Relaxed crystal structures

Mn2AlCr3Se8 (R-3m), relaxed in r2SCAN:
{"group": "R-3m", "cell": {"a": 7.558, "c": 18.407}, "sites": [["Mn", "6c", 0, 0, 0.3757], ["Al", "3a", 0, 0, 0], ["Cr", "9d", 0.5, 0, 0.5], ["Se", "6c", 0, 0, 0.2395], ["Se", "18h", 0.1523, 0.8477, 0.0868]]}

Gd5Te7 (C2/m), relaxed in r2SCAN:
{"group": "C2/m", "cell": {"a": 14.461, "b": 4.281, "c": 13.27, "beta": 104.27}, "sites": [["Gd", "2a", 0, 0, 0], ["Gd", "4i", 0.1146, 0, 0.4231], ["Gd", "4i", 0.2996, 0, 0.1872], ["Te", "2d", 0, 0.5, 0.5], ["Te", "4i", 0.0383, 0, 0.784], ["Te", "4i", 0.2581, 0, 0.6489], ["Te", "4i", 0.3403, 0, 0.9506]]}

Gd5Te7 (P-1), relaxed in r2SCAN:
{"group": "P-1", "cell": {"a": 7.612, "b": 7.633, "c": 7.597, "alpha": 99.17, "beta": 99.5, "gamma": 99.91}, "sites": [["Gd", "1a", 0, 0, 0], ["Gd", "2i", 0.2804, 0.148, 0.5709], ["Gd", "2i", 0.5748, 0.2937, 0.1483], ["Te", "1h", 0.5, 0.5, 0.5], ["Te", "2i", 0.7851, 0.6441, 0.0701], ["Te", "2i", 0.0735, 0.7886, 0.6443], ["Te", "2i", 0.6425, 0.0731, 0.7855]]}
